Relaxed point defects in Tm3CuGeS7 (P63)

Each is one defect in a periodic cell, named by the atoms that it adds and removes. Nearby atoms may have rearranged, and its site needn't be the most stable one. Unless it was free, the lattice is the bulk crystal's, which may come from another functional.

S in place of one Tm atom (Cu4Ge4S29Tm11, charge -5), loosely relaxed in r2SCAN:
48
Lattice="9.6529 0 0 4.8264 8.3596 0 0 0 11.8003" pbc="T T T"
S 4.978 6.337 0.347
S 2.265 1.184 0.52
Cu 0.366 0.126 0.867
S 8.32 1.527 0.934
S 7.722 4.892 1.542
S 9.989 7.476 1.472
S 11.375 4.376 1.611
S 4.988 2.915 2.161
Ge 9.647 5.503 2.428
Tm 5.235 5.416 2.93
Tm 2.58 1.91 2.979
Tm 7.032 1.446 3.249
S 12.735 7.214 3.445
S 6.873 7.522 3.432
Cu 0.071 0.099 3.609
S 9.611 2.309 3.595
S 4.642 0.841 4.535
S 3.247 4.123 4.538
S 6.763 3.756 4.698
S 9.665 5.624 4.677
Ge 4.846 2.88 5.43
Tm 12.086 6.547 5.943
Tm 7.607 7.151 5.942
Tm 9.3 3.021 6.118
S 7.627 0.935 6.177
S 1.879 1.292 6.295
S 5.063 6.231 6.311
Cu 9.673 0.075 6.408
S 9.9 7.545 7.282
S 11.261 4.396 7.394
S 7.83 4.858 7.447
S 4.777 2.841 7.622
Ge 9.679 5.627 8.404
Tm 6.796 1.298 8.823
Tm 2.346 1.913 8.863
Tm 5.107 5.305 8.926
S 9.369 2.177 8.959
S 12.62 7.04 8.976
Cu 9.549 0.008 9.142
S 6.714 7.432 9.172
S 4.43 0.649 9.932
S 6.59 3.63 10.241
S 3.154 4.007 10.315
S 9.62 5.485 10.561
S 6.989 0.657 11.426
Ge 4.845 2.521 11.413
Tm 11.97 6.292 11.617
Tm 7.727 7.125 11.683

S in place of one Tm atom (Cu4Ge4S29Tm11, charge -2, atomic moments summing to 0.8 μB), loosely relaxed in r2SCAN:
48
Lattice="9.6529 0 0 4.8264 8.3596 0 0 0 11.8003" pbc="T T T"
Tm 7.728 7.142 0.012
S 5.052 6.264 0.337
Cu 9.656 0.134 0.53
S 1.964 1.17 0.467
S 8.21 1.824 0.92
S 10.051 7.559 1.497
S 7.791 4.924 1.605
S 4.892 2.814 1.742
S 11.369 4.38 1.652
Ge 9.703 5.571 2.48
Tm 2.456 1.904 2.937
Tm 5.293 5.433 2.927
Tm 7.011 1.282 3.25
S 12.789 7.156 3.373
S 6.881 7.528 3.374
Cu 0.076 0.084 3.559
S 9.551 2.28 3.58
S 4.599 0.876 4.465
S 3.274 4.076 4.456
S 6.694 3.682 4.574
S 9.699 5.638 4.715
Ge 4.823 2.863 5.453
Tm 12.093 6.551 5.925
Tm 7.632 7.194 5.91
S 7.628 0.901 6.145
Tm 9.32 3.016 6.118
S 1.875 1.298 6.309
S 5.082 6.225 6.286
Cu 9.681 0.064 6.405
S 11.278 4.426 7.44
S 9.893 7.629 7.39
S 7.813 4.884 7.464
S 4.785 2.82 7.652
Ge 9.675 5.656 8.417
Tm 6.829 1.226 8.765
Tm 2.313 1.847 8.892
S 9.349 2.187 8.869
Tm 5.22 5.368 8.876
S 12.669 6.985 9.038
Cu 9.579 0.012 9.166
S 6.785 7.5 9.247
S 4.543 0.83 10.321
S 6.646 3.588 10.349
S 3.204 3.98 10.374
S 9.632 5.545 10.577
S 7.628 0.49 11.288
Ge 4.844 2.794 11.323
Tm 11.985 6.247 11.697

S in place of one Tm atom (Cu4Ge4S29Tm11, charge -4, atomic moments summing to 0.7 μB), relaxed in r2SCAN:
48
Lattice="9.6529 0 0 4.8264 8.3596 0 0 0 11.8003" pbc="T T T"
S 4.99 6.326 0.341
S 2.218 1.182 0.482
Cu 0.338 0.11 0.868
S 8.335 1.553 0.919
S 9.982 7.483 1.501
S 11.361 4.379 1.616
S 7.731 4.884 1.562
S 4.97 2.881 1.958
Ge 9.648 5.505 2.453
Tm 2.545 1.9 2.934
Tm 5.25 5.425 2.898
Tm 7.044 1.405 3.212
S 12.744 7.198 3.43
S 6.874 7.518 3.424
Cu 0.074 0.089 3.617
S 9.603 2.297 3.597
S 4.638 0.863 4.491
S 3.263 4.101 4.485
S 6.73 3.735 4.634
S 9.667 5.615 4.701
Ge 4.838 2.875 5.435
Tm 12.079 6.549 5.931
Tm 7.604 7.156 5.945
Tm 9.31 3.01 6.12
S 7.628 0.923 6.171
S 1.876 1.29 6.31
S 5.06 6.224 6.302
Cu 9.674 0.067 6.411
S 9.896 7.574 7.326
S 11.266 4.4 7.421
S 7.819 4.85 7.463
S 4.776 2.834 7.626
Ge 9.673 5.633 8.412
Tm 6.811 1.26 8.811
Tm 2.313 1.904 8.881
Tm 5.126 5.332 8.908
S 9.347 2.17 8.968
S 12.643 7.017 9.019
Cu 9.564 0.001 9.155
S 6.741 7.445 9.19
S 4.435 0.725 10.031
S 6.596 3.627 10.285
S 3.196 3.985 10.372
S 9.637 5.509 10.569
S 6.984 0.684 11.445
Ge 4.868 2.604 11.363
Tm 11.977 6.327 11.667
Tm 7.718 7.116 11.733

S in place of one Cu atom (Cu3Ge4S29Tm12, charge +3), loosely relaxed in r2SCAN:
48
Lattice="9.6529 0 0 4.8264 8.3596 0 0 0 11.8003" pbc="T T T"
S 7.871 0.809 0.44
S 1.59 1.146 0.437
S 5.02 6.409 0.425
S 4.833 8.355 1.226
S 11.217 4.331 1.473
S 7.775 4.813 1.499
S 9.925 7.563 1.475
S 4.82 2.777 1.778
Ge 9.643 5.577 2.472
Tm 6.863 1.211 3.126
Tm 2.442 1.824 3.135
Tm 5.205 5.332 3.128
S 9.433 2.192 3.344
S 12.667 7.047 3.314
S 6.853 7.453 3.31
Cu 4.816 8.342 3.665
S 4.598 0.771 4.499
S 6.682 3.576 4.536
S 3.22 3.988 4.509
S 9.658 5.57 4.669
Ge 4.824 2.769 5.459
Tm 9.287 3.011 5.915
Tm 12.03 6.541 5.886
Tm 7.624 7.15 5.894
S 7.649 0.894 6.194
S 1.807 1.287 6.205
S 5.047 6.174 6.184
Cu 0.011 0.007 6.39
S 11.274 4.376 7.397
S 7.793 4.777 7.422
S 9.884 7.595 7.39
S 4.813 2.779 7.657
Ge 9.656 5.589 8.286
Tm 6.853 1.186 8.73
Tm 2.426 1.831 8.734
Tm 5.207 5.358 8.728
S 9.429 2.18 9.167
S 12.685 7.072 9.213
S 6.826 7.463 9.18
Cu 14.473 8.352 9.276
S 4.587 0.782 10.412
S 6.673 3.555 10.42
S 3.234 3.986 10.418
S 9.656 5.577 10.503
Ge 4.826 2.769 11.38
Tm 9.234 3.187 11.672
Tm 11.912 6.415 11.692
Tm 7.79 7.11 11.681

S in place of one Cu atom (Cu3Ge4S29Tm12, charge +2, atomic moments summing to 0.7 μB), relaxed in r2SCAN:
48
Lattice="9.6529 0 0 4.8264 8.3596 0 0 0 11.8003" pbc="T T T"
S 7.706 0.882 0.425
S 1.776 1.265 0.425
S 5.023 6.217 0.415
S 4.837 8.349 0.892
S 11.218 4.349 1.496
S 7.782 4.816 1.517
S 9.916 7.571 1.493
S 4.816 2.773 1.776
Ge 9.643 5.588 2.488
Tm 6.872 1.204 3.099
Tm 2.434 1.808 3.103
Tm 5.196 5.346 3.104
S 9.432 2.191 3.334
S 12.665 7.051 3.326
S 6.847 7.45 3.321
Cu 4.816 8.343 3.479
S 4.599 0.771 4.5
S 6.677 3.575 4.531
S 3.217 3.981 4.505
S 9.655 5.572 4.685
Ge 4.822 2.767 5.46
Tm 9.288 3.002 5.903
Tm 12.035 6.544 5.885
Tm 7.612 7.153 5.897
S 7.65 0.899 6.228
S 1.803 1.282 6.242
S 5.04 6.171 6.217
Cu 0.006 0.003 6.37
S 11.268 4.375 7.407
S 7.797 4.777 7.433
S 9.885 7.589 7.403
S 4.815 2.777 7.662
Ge 9.656 5.588 8.316
Tm 6.864 1.191 8.777
Tm 2.427 1.825 8.786
Tm 5.204 5.36 8.775
S 9.434 2.177 9.209
S 12.686 7.074 9.242
S 6.827 7.459 9.208
Cu 4.821 8.35 9.314
S 4.6 0.78 10.399
S 6.671 3.567 10.417
S 3.233 3.983 10.403
S 9.656 5.575 10.534
Ge 4.824 2.768 11.375
Tm 9.238 3.154 11.722
Tm 11.934 6.435 11.734
Tm 7.764 7.132 11.717

S in place of one Ge atom (Cu4Ge3S29Tm12, charge +2), loosely relaxed in r2SCAN:
48
Lattice="9.6529 0 0 4.8264 8.3596 0 0 0 11.8003" pbc="T T T"
S 7.625 0.857 0.433
S 1.779 1.339 0.448
S 5.097 6.188 0.431
Cu 9.663 0.021 0.628
S 11.124 4.404 1.534
S 9.869 7.442 1.547
S 7.89 4.853 1.565
S 4.823 2.777 1.786
S 9.632 5.579 2.411
Tm 6.926 1.249 3.051
Tm 2.441 1.754 3.062
Tm 5.145 5.384 3.063
S 12.654 7.078 3.338
S 6.826 7.456 3.344
S 9.455 2.174 3.351
Cu 14.46 8.336 3.522
S 4.627 0.772 4.49
S 6.678 3.599 4.522
S 3.216 3.974 4.494
S 9.647 5.573 4.481
Ge 4.83 2.771 5.458
Tm 9.261 2.95 5.928
Tm 12.095 6.556 5.909
Tm 7.579 7.208 5.921
S 5.048 6.181 6.244
S 7.649 0.893 6.267
S 1.801 1.296 6.276
Cu 0.01 0.009 6.458
S 11.231 4.398 7.354
S 7.819 4.799 7.387
S 9.884 7.562 7.359
S 4.82 2.779 7.67
Ge 9.651 5.594 8.369
Tm 6.862 1.192 8.839
Tm 2.435 1.823 8.843
Tm 5.205 5.351 8.828
S 9.433 2.172 9.177
S 12.692 7.069 9.212
S 6.829 7.47 9.175
Cu 4.822 8.349 9.405
S 4.606 0.769 10.426
S 6.687 3.59 10.445
S 3.227 3.99 10.421
S 9.662 5.58 10.58
Ge 4.832 2.776 11.381
Tm 9.233 2.942 11.71
Tm 12.125 6.534 11.732
Tm 7.573 7.229 11.708

S in place of one Ge atom (Cu4Ge3S29Tm12, charge +1, atomic moments summing to 0.7 μB), loosely relaxed in r2SCAN:
48
Lattice="9.6529 0 0 4.8264 8.3596 0 0 0 11.8003" pbc="T T T"
S 7.64 0.883 0.427
S 5.065 6.179 0.416
S 1.794 1.3 0.455
Cu 0.008 0.009 0.636
S 11.153 4.424 1.43
S 9.864 7.465 1.433
S 7.895 4.836 1.453
S 4.818 2.775 1.781
S 9.64 5.589 2.296
Tm 6.943 1.263 3.043
Tm 5.118 5.386 3.047
Tm 2.451 1.724 3.064
S 9.475 2.189 3.355
S 12.635 7.088 3.352
S 6.827 7.418 3.362
Cu 14.463 8.338 3.521
S 4.653 0.763 4.479
S 6.68 3.627 4.502
S 3.201 3.961 4.477
S 9.653 5.575 4.915
Ge 4.837 2.777 5.422
Tm 9.312 3.016 5.944
Tm 12.012 6.576 5.933
Tm 7.598 7.12 5.952
S 7.656 0.923 6.261
S 1.819 1.276 6.264
S 5.016 6.174 6.254
Cu 0.009 0.012 6.414
S 11.272 4.386 7.452
S 7.792 4.759 7.489
S 9.866 7.601 7.455
S 4.821 2.784 7.638
Ge 9.65 5.591 8.39
Tm 6.86 1.207 8.821
Tm 2.445 1.827 8.814
Tm 5.193 5.347 8.821
S 9.444 2.171 9.178
S 12.688 7.085 9.203
S 6.82 7.465 9.161
Cu 4.823 8.352 9.389
S 4.597 0.784 10.392
S 6.67 3.578 10.427
S 3.227 3.982 10.397
S 9.659 5.576 10.579
Ge 4.823 2.771 11.375
Tm 9.269 2.942 11.708
Tm 12.103 6.559 11.716
Tm 7.568 7.205 11.689

Tm in place of one S atom (Cu4Ge4S27Tm13, charge +1), loosely relaxed in r2SCAN:
48
Lattice="9.6529 0 0 4.8264 8.3596 0 0 0 11.8003" pbc="T T T"
Tm 12.247 6.636 0.395
S 7.954 1.212 0.504
S 2.102 1.06 0.665
S 5.358 6.078 0.691
Cu 4.999 8.31 0.753
Tm 7.086 3.947 1.053
S 9.958 7.545 1.421
S 4.822 2.694 1.658
S 11.383 4.431 1.662
Ge 9.392 5.453 2.369
Tm 6.877 1.154 3.096
Tm 2.416 1.847 3.183
S 9.419 2.319 3.324
S 12.662 7.171 3.277
Tm 5.048 5.635 3.438
Cu 9.653 0.122 3.492
S 6.839 7.496 3.509
S 6.711 3.699 4.245
S 4.631 0.846 4.444
S 3.197 4.027 4.507
S 9.673 5.698 4.661
Ge 4.876 2.851 5.342
Tm 9.359 3.226 5.944
Tm 11.883 6.597 5.884
Tm 7.706 7.121 6.046
S 7.681 1.039 6.14
S 1.814 1.336 6.053
S 4.956 6.247 6.184
Cu 9.658 0.091 6.291
S 9.978 7.725 7.332
S 11.332 4.477 7.379
S 4.917 2.867 7.545
S 7.841 4.819 7.483
Tm 2.43 1.889 8.496
Tm 6.895 1.174 8.705
Tm 5.155 5.412 8.691
Ge 9.747 5.745 8.659
S 6.806 7.472 9.011
S 9.473 2.183 9.075
Cu 0.019 0.03 9.456
S 12.712 7.085 9.541
S 4.539 0.715 10.11
S 6.287 3.499 10.326
S 2.874 3.836 10.393
S 8.798 4.907 11.249
Ge 4.488 2.593 11.25
Tm 7.905 7.28 11.48
Tm 10.186 2.851 11.619

Tm in place of one S atom (Cu4Ge4S27Tm13, charge +3), loosely relaxed in r2SCAN:
48
Lattice="9.6529 0 0 4.8264 8.3596 0 0 0 11.8003" pbc="T T T"
Tm 12.074 6.547 0.28
S 7.96 1.378 0.54
S 2.009 1.123 0.678
S 5.357 6.083 0.67
Cu 4.905 8.323 0.773
Tm 7.036 3.896 1.092
S 9.915 7.577 1.513
S 4.828 2.747 1.749
S 11.342 4.413 1.673
Ge 9.392 5.464 2.353
Tm 6.86 1.122 3.169
Tm 2.374 1.753 3.253
S 12.622 7.122 3.283
S 9.405 2.246 3.411
Tm 4.979 5.546 3.419
Cu 9.614 0.048 3.521
S 6.795 7.424 3.491
S 6.679 3.65 4.354
S 4.613 0.783 4.549
S 3.134 3.966 4.596
S 9.604 5.6 4.635
Ge 4.838 2.806 5.426
Tm 11.878 6.561 5.855
Tm 9.321 3.061 5.952
Tm 7.609 7.087 6.004
S 1.781 1.261 6.15
S 7.624 0.925 6.222
S 4.936 6.177 6.23
Cu 9.621 0.013 6.366
S 11.296 4.438 7.457
S 7.786 4.731 7.515
S 9.889 7.557 7.502
S 4.902 2.819 7.628
Ge 9.637 5.547 8.441
Tm 2.493 1.76 8.596
Tm 6.936 1.181 8.8
Tm 5.066 5.417 8.778
S 9.512 2.172 9.106
S 6.812 7.429 9.127
S 12.711 7.12 9.527
Cu 0.042 0.021 9.552
S 4.615 0.733 10.264
S 6.467 3.607 10.364
S 3.008 3.852 10.407
S 9.647 5.495 10.688
Ge 4.624 2.657 11.307
Tm 10.203 2.947 11.553
Tm 7.828 7.306 11.631

Tm in place of one S atom (Cu4Ge4S27Tm13, charge +5), loosely relaxed in r2SCAN:
48
Lattice="9.6529 0 0 4.8264 8.3596 0 0 0 11.8003" pbc="T T T"
S 1.846 1.357 0.112
S 5.061 6.223 0.313
Cu 5.293 8.265 1.197
S 9.925 7.727 1.275
S 7.845 5.121 1.537
S 8.442 1.426 1.641
S 10.997 4.099 1.615
S 4.913 2.807 1.721
Tm 2.622 1.753 2.64
Ge 10.068 5.954 2.574
Tm 5.139 5.395 2.889
Tm 6.365 0.912 3.082
S 12.396 6.828 3.126
Tm 8.645 3.47 3.172
S 6.403 7.731 3.358
Cu 9.205 0.309 3.653
S 6.439 3.529 4.445
S 3.053 3.867 4.395
S 4.28 0.665 4.545
S 9.537 5.474 4.726
Ge 4.584 2.688 5.451
S 7.865 0.945 5.573
Tm 12.092 6.372 5.798
Tm 7.556 7.137 6.05
S 5.019 6.064 6.201
Cu 4.856 8.257 6.213
S 1.819 1.206 6.456
Tm 9.551 2.865 6.613
S 10.026 7.602 7.308
S 7.916 4.795 7.461
S 4.814 2.736 7.623
S 11.467 4.435 7.559
Ge 9.787 5.655 8.356
Tm 6.788 1.111 8.682
Tm 5.176 5.31 8.819
Tm 2.516 1.73 8.979
S 6.857 7.392 9.038
S 9.4 2.099 9.09
S 12.687 7.128 9.318
Cu 4.866 8.292 9.298
S 6.742 3.438 10.346
S 4.74 0.709 10.379
S 3.294 3.958 10.401
S 9.712 5.614 10.559
Ge 4.89 2.717 11.329
Tm 9.228 3.134 11.53
Tm 7.624 7.203 11.544
Tm 12.146 6.256 11.717

Tm in place of one S atom (Cu4Ge4S27Tm13, charge -1), loosely relaxed in r2SCAN:
48
Lattice="9.6529 0 0 4.8264 8.3596 0 0 0 11.8003" pbc="T T T"
S 1.868 1.221 0.065
Tm 12.075 6.506 0.148
S 7.667 0.958 0.331
S 5.042 6.297 0.525
Cu 9.692 0.17 0.76
S 9.736 7.945 1.19
S 11.201 4.185 1.33
S 7.751 4.838 1.395
S 4.893 2.891 1.783
Tm 2.6 1.675 2.614
Ge 9.036 6.568 2.805
Tm 6.793 1.073 2.882
Tm 5.445 5.276 3.03
Tm 9.528 3.868 3.222
Cu 9.601 0.497 3.331
S 12.778 7.004 3.314
S 6.858 7.472 3.489
S 7.195 3.335 4.339
S 4.606 0.806 4.4
S 2.08 3.392 4.549
Ge 4.679 3.026 5.131
S 9.559 5.482 5.268
Tm 11.935 6.53 5.879
S 4.965 5.968 6.111
Tm 7.566 6.963 6.232
S 7.711 0.771 6.262
Tm 9.563 2.85 6.358
Cu 4.842 8.177 6.372
S 1.84 1.01 6.545
S 4.812 2.723 7.456
S 9.912 7.581 7.529
S 11.437 4.386 7.641
S 7.828 4.606 7.649
Ge 9.715 5.56 8.438
Tm 5.125 5.192 8.722
Tm 6.889 1.16 8.786
Tm 2.528 1.795 8.948
S 9.476 2.112 9.12
S 6.816 7.282 9.091
Cu 4.87 8.276 9.344
S 12.701 7.066 9.364
S 4.677 0.834 10.257
S 6.684 3.58 10.322
S 3.316 4.011 10.391
S 9.709 5.596 10.625
Ge 4.89 2.789 11.349
Tm 9.274 3.044 11.622
Tm 7.554 7.055 11.591

Tm in place of one S atom (Cu4Ge4S27Tm13, charge +2, atomic moments summing to 0.7 μB), loosely relaxed in r2SCAN:
48
Lattice="9.6529 0 0 4.8264 8.3596 0 0 0 11.8003" pbc="T T T"
S 8.006 1.343 0.536
Tm 12.211 6.691 0.455
S 2.1 1.161 0.723
S 5.367 6.128 0.654
Cu 0.176 0.013 0.763
Tm 7.15 3.969 0.883
S 9.955 7.604 1.516
S 4.912 2.803 1.715
S 11.409 4.462 1.669
Ge 9.42 5.468 2.366
Tm 6.905 1.194 3.151
Tm 2.419 1.783 3.278
S 12.667 7.163 3.297
S 9.447 2.273 3.416
Tm 5.018 5.539 3.381
Cu 9.668 0.071 3.524
S 6.832 7.418 3.481
S 6.696 3.671 4.381
S 4.65 0.801 4.513
S 3.168 3.987 4.575
S 9.647 5.626 4.66
Ge 4.859 2.814 5.414
Tm 11.866 6.562 5.881
Tm 9.333 3.1 5.976
Tm 7.641 7.061 6.007
S 1.799 1.25 6.109
S 7.64 0.937 6.199
S 4.927 6.19 6.216
Cu 9.633 0.024 6.37
S 11.307 4.423 7.428
S 7.764 4.735 7.467
S 9.888 7.598 7.457
S 4.873 2.807 7.608
Ge 9.616 5.549 8.537
Tm 2.457 1.738 8.555
Tm 5.034 5.401 8.747
Tm 6.89 1.143 8.755
S 9.488 2.142 9.089
S 6.765 7.416 9.132
S 12.645 7.085 9.608
Cu 14.462 8.354 9.556
S 4.574 0.68 10.22
S 6.328 3.508 10.275
S 2.952 3.81 10.358
S 9.008 5.117 11.034
Ge 4.545 2.598 11.297
Tm 10.267 2.944 11.565
Tm 7.849 7.336 11.653

Tm in place of one S atom (Cu4Ge4S27Tm13, charge +6, atomic moments summing to 0.8 μB), loosely relaxed in r2SCAN:
48
Lattice="9.6529 0 0 4.8264 8.3596 0 0 0 11.8003" pbc="T T T"
S 1.777 1.313 0.109
S 5.093 6.222 0.307
S 9.927 7.731 1.275
Cu 5.247 8.236 1.251
S 7.83 5.141 1.541
S 10.979 4.099 1.616
S 8.486 1.422 1.663
S 4.933 2.804 1.708
Tm 2.633 1.788 2.644
Ge 10.102 5.971 2.59
Tm 5.161 5.36 2.915
Tm 6.348 0.914 3.091
S 12.401 6.822 3.109
Tm 8.645 3.513 3.173
S 6.354 7.773 3.346
Cu 9.163 0.298 3.728
S 6.445 3.49 4.45
S 3.057 3.867 4.39
S 4.266 0.644 4.539
S 9.54 5.485 4.735
Ge 4.572 2.672 5.453
S 7.857 0.934 5.597
Tm 12.095 6.361 5.801
Tm 7.574 7.136 6.105
S 5.038 6.052 6.169
Cu 4.854 8.241 6.226
S 1.814 1.207 6.429
Tm 9.551 2.876 6.602
S 10.049 7.602 7.313
S 7.931 4.791 7.469
S 4.817 2.732 7.619
S 11.488 4.428 7.561
Ge 9.808 5.652 8.351
Tm 6.788 1.111 8.684
Tm 5.156 5.309 8.799
Tm 2.512 1.749 8.943
S 6.861 7.391 9.008
S 9.4 2.103 9.079
S 12.698 7.13 9.324
Cu 4.874 8.295 9.264
S 6.734 3.453 10.323
S 4.714 0.718 10.375
S 3.275 3.952 10.431
S 9.736 5.627 10.553
Ge 4.898 2.724 11.316
Tm 9.2 3.172 11.502
Tm 7.662 7.184 11.507
Tm 12.147 6.26 11.722

Tm in place of one S atom (Cu4Ge4S27Tm13, charge +4, atomic moments summing to 0.7 μB), loosely relaxed in r2SCAN:
48
Lattice="9.6529 0 0 4.8264 8.3596 0 0 0 11.8003" pbc="T T T"
S 1.836 1.355 0.115
S 4.951 6.299 0.256
S 10.172 7.793 1.097
S 7.662 5.108 1.335
Cu 5.352 8.235 1.258
S 11.061 4.206 1.545
S 4.855 2.77 1.686
S 8.706 1.562 1.956
Tm 2.537 1.795 2.666
Ge 10.332 6.166 2.661
Tm 5.16 5.36 2.77
Tm 6.432 0.994 3.04
Tm 8.733 3.847 3.109
S 12.453 6.905 3.34
S 6.42 7.677 3.358
Cu 9.25 0.284 3.868
S 6.524 3.501 4.406
S 3.117 3.891 4.358
S 4.314 0.641 4.472
S 9.613 5.336 5.011
Ge 4.63 2.676 5.377
S 7.737 0.851 5.862
Tm 12.054 6.379 5.976
Tm 7.535 7.082 6.03
S 5.016 6.043 6.24
S 1.783 1.212 6.363
Cu 4.83 8.238 6.371
Tm 9.449 2.877 6.521
S 9.91 7.563 7.363
S 7.787 4.738 7.524
S 4.797 2.722 7.555
S 11.386 4.351 7.609
Ge 9.685 5.588 8.352
Tm 6.787 1.095 8.585
Tm 5.247 5.281 8.827
Tm 2.459 1.755 8.891
S 6.838 7.41 9.041
S 9.376 2.087 9.086
S 12.66 7.068 9.157
Cu 4.824 8.269 9.254
S 4.665 0.715 10.245
S 6.742 3.329 10.339
S 3.319 3.925 10.329
S 9.634 5.552 10.54
Ge 4.867 2.661 11.295
Tm 7.696 7.268 11.54
Tm 9.216 3.1 11.559
Tm 12.08 6.198 11.565

Tm in place of one Ge atom (Cu4Ge3S28Tm13, charge -1), loosely relaxed in r2SCAN:
48
Lattice="9.6529 0 0 4.8264 8.3596 0 0 0 11.8003" pbc="T T T"
Tm 7.619 7.129 0
S 7.681 0.937 0.333
S 1.815 1.24 0.345
S 4.991 6.186 0.328
Cu 0.006 0.007 0.535
S 11.394 4.298 1.375
S 7.667 4.7 1.408
S 9.879 7.745 1.362
S 4.824 2.789 1.723
Tm 9.661 5.598 2.65
Tm 6.84 1.211 2.87
Tm 2.449 1.839 2.881
Tm 5.208 5.323 2.869
S 9.467 2.191 3.362
S 12.622 7.088 3.39
S 6.837 7.411 3.353
Cu 4.813 8.334 3.526
S 4.601 0.784 4.432
S 3.238 3.987 4.433
S 6.684 3.578 4.461
S 9.654 5.564 5.122
Ge 4.834 2.775 5.397
Tm 9.325 3.001 6.007
Tm 12.015 6.585 6.012
Tm 7.587 7.116 6.003
S 7.656 0.919 6.307
S 1.816 1.269 6.308
S 5.019 6.176 6.303
Cu 0.008 0.011 6.464
S 11.294 4.362 7.522
S 7.772 4.752 7.542
S 9.864 7.62 7.517
S 4.819 2.779 7.602
Ge 9.65 5.585 8.413
Tm 6.862 1.206 8.858
Tm 2.441 1.828 8.86
Tm 5.206 5.355 8.862
S 9.447 2.179 9.208
S 12.672 7.084 9.224
S 6.826 7.455 9.208
Cu 4.82 8.349 9.389
S 4.589 0.817 10.308
S 6.666 3.559 10.337
S 3.261 3.985 10.308
S 9.653 5.576 10.607
Ge 4.833 2.781 11.316
Tm 9.305 3.033 11.797
Tm 12.003 6.555 11.793

Cu in place of one S atom (Cu5Ge4S27Tm12, charge +1), loosely relaxed in r2SCAN:
48
Lattice="9.6529 0 0 4.8264 8.3596 0 0 0 11.8003" pbc="T T T"
Tm 9.435 2.923 0.003
Tm 12.05 6.523 0.138
S 7.747 0.852 0.423
S 1.878 1.307 0.442
S 5.28 6.132 0.564
Cu 4.942 8.313 0.663
Cu 7.186 4.711 1
S 9.805 7.506 1.498
S 11.142 4.378 1.557
S 4.983 2.901 1.781
Ge 9.226 5.42 2.276
Tm 6.87 1.222 2.971
Tm 2.418 1.782 3.045
Tm 5.052 5.449 3.216
S 9.416 2.184 3.297
S 12.603 7.087 3.298
S 6.786 7.456 3.413
Cu 14.419 8.356 3.492
S 4.623 0.779 4.478
S 6.676 3.61 4.485
S 3.175 3.942 4.532
S 9.523 5.542 4.555
Ge 4.845 2.769 5.448
Tm 11.938 6.546 5.832
Tm 9.276 3.039 5.859
Tm 7.604 7.127 5.949
S 1.796 1.285 6.248
S 4.971 6.168 6.234
S 7.656 0.913 6.284
Cu 9.653 0.006 6.408
S 11.247 4.394 7.395
S 9.896 7.556 7.427
S 7.797 4.743 7.484
S 4.891 2.788 7.665
Ge 9.651 5.57 8.404
Tm 2.485 1.867 8.773
Tm 5.219 5.382 8.808
Tm 6.995 1.191 8.871
S 6.883 7.492 9.111
S 9.514 2.174 9.246
S 12.734 7.086 9.354
Cu 4.886 8.343 9.452
S 4.677 0.858 10.344
S 3.295 4.029 10.388
S 6.779 3.693 10.605
S 9.696 5.568 10.618
Ge 4.86 2.819 11.375
Tm 7.754 7.362 11.63

Cu in place of one S atom (Cu5Ge4S27Tm12, charge +3), relaxed in r2SCAN:
48
Lattice="9.6529 0 0 4.8264 8.3596 0 0 0 11.8003" pbc="T T T"
Tm 12.115 6.646 0.022
S 5.055 6.16 0.265
S 1.892 1.257 0.436
Cu 4.925 8.335 0.357
S 7.827 1.041 0.7
S 7.674 4.876 1.49
S 9.911 7.431 1.6
S 4.913 2.767 1.757
S 10.683 3.685 1.954
Cu 9.607 1.646 2.089
Ge 9.477 5.478 2.628
Tm 5.294 5.328 2.877
Tm 2.749 1.77 2.969
Tm 6.674 1.029 3.111
S 12.653 6.976 3.241
S 6.735 7.603 3.395
Cu 4.716 8.135 3.998
S 3.335 4.008 4.432
S 6.793 3.54 4.451
S 4.579 0.759 4.637
S 9.551 5.557 4.814
Ge 4.915 2.835 5.449
Tm 12.052 6.497 5.83
S 7.711 0.895 6.008
Tm 7.57 7.234 6.037
S 1.762 1.413 6.236
Tm 9.27 3.098 6.228
S 5.03 6.217 6.318
Cu 0.028 0.049 6.533
S 9.957 7.635 7.41
S 11.342 4.461 7.493
S 4.85 2.875 7.646
S 7.83 4.894 7.583
Ge 9.74 5.681 8.436
Tm 6.793 1.21 8.688
Tm 2.472 1.89 8.806
Tm 5.164 5.443 8.948
S 9.393 2.244 9.027
S 6.847 7.551 9.147
S 12.681 7.203 9.33
Cu 9.67 0.084 9.363
S 6.648 3.543 10.345
S 4.667 0.766 10.392
S 3.179 3.98 10.478
S 9.761 5.673 10.651
Ge 4.817 2.75 11.347
Tm 9.082 3.193 11.529
Tm 7.658 7.189 11.736

Cu in place of one S atom (Cu5Ge4S27Tm12, charge -1), loosely relaxed in r2SCAN:
48
Lattice="9.6529 0 0 4.8264 8.3596 0 0 0 11.8003" pbc="T T T"
Tm 12.042 6.542 0.001
Tm 9.433 2.935 0.126
S 7.79 0.842 0.372
S 1.833 1.252 0.448
S 5.365 6.01 0.596
Cu 4.938 8.191 0.613
S 9.965 7.638 1.444
S 11.29 4.479 1.517
S 4.699 2.739 1.755
Cu 7.266 5.156 1.844
Ge 9.486 5.601 2.306
Tm 6.789 1.265 2.883
Tm 2.545 1.692 3.101
S 9.535 2.16 3.178
Tm 4.782 5.326 3.213
S 6.795 7.345 3.341
S 12.579 7.184 3.388
Cu 4.81 8.329 3.432
S 6.924 3.842 3.693
S 4.676 0.793 4.488
S 3.068 3.859 4.589
S 9.681 5.643 4.59
Ge 5.111 2.912 5.529
Tm 9.377 3.088 5.674
Tm 11.929 6.607 5.898
Tm 7.591 7.092 5.869
S 4.954 6.138 6.228
S 7.658 1.057 6.29
S 1.776 1.212 6.28
Cu 14.423 8.352 6.387
S 11.214 4.38 7.387
S 7.77 4.684 7.379
S 9.815 7.544 7.431
S 4.752 2.736 7.893
Ge 9.593 5.53 8.366
Tm 2.471 1.781 8.837
Tm 5.164 5.26 8.827
Tm 6.922 1.317 8.898
S 12.672 7.096 9.245
S 6.826 7.399 9.184
S 9.51 2.165 9.36
Cu 4.839 8.314 9.437
S 4.627 0.779 10.388
S 3.21 4.039 10.421
S 6.708 3.584 10.554
S 9.648 5.525 10.599
Ge 4.786 2.784 11.366
Tm 7.769 7.303 11.699
